Relaxed structures from a DFT study of the gas-phase reaction MoCl5 + SiH3OSiOSiH3 → Mo(SiCl(OSiH3)2)Cl4; second reactant: a molecular model of a twofold Si, surface modeled: silica

They can include metastable forms and fragments. Learned potentials proposed many of the starting structures.

A free molecule (5 Cl, 6 H, 1 Mo, 2 O and 3 Si atoms, doublet), relaxed in ωB97X-D3(BJ):
17
pbc="F F F"
Mo 1.305 -1.061 -1.6
Cl 0.624 -2.564 -3.111
Cl 0.331 0.602 -2.817
Cl 1.165 -2.649 0.031
Cl 3.49 -0.724 -1.863
Si -0.298 -1.578 2.741
H -0.7 -2.983 2.516
H 1.153 -1.472 3.013
H -1.065 -1.01 3.876
O -0.691 -0.669 1.413
Si -0.128 0.065 0.112
Cl 1.799 0.806 0.393
O -1.175 1.22 -0.233
Si -1.394 2.685 -0.975
H -0.084 3.343 -1.186
H -2.108 2.49 -2.255
H -2.223 3.499 -0.054

The reactants' complex (5 Cl, 6 H, 1 Mo, 2 O and 3 Si atoms, doublet), relaxed in ωB97X-D3(BJ):
17
pbc="F F F"
Mo 1.364 -0.272 -1.653
Cl 2.224 0.174 0.386
Cl 1.557 1.885 -2.333
Cl 3.309 -0.899 -2.544
Cl 0.841 -2.466 -0.826
Cl 0.048 -0.787 -3.408
Si -0.483 -0.887 2.579
H 0.785 -1.646 2.668
H -1.321 -1.14 3.774
H -0.202 0.568 2.468
O -1.336 -1.377 1.252
Si -1.465 -1.346 -0.374
O -0.487 0.157 -0.698
Si -1.069 1.711 -0.397
H -2.278 1.496 0.437
H -0.046 2.474 0.342
H -1.442 2.354 -1.673
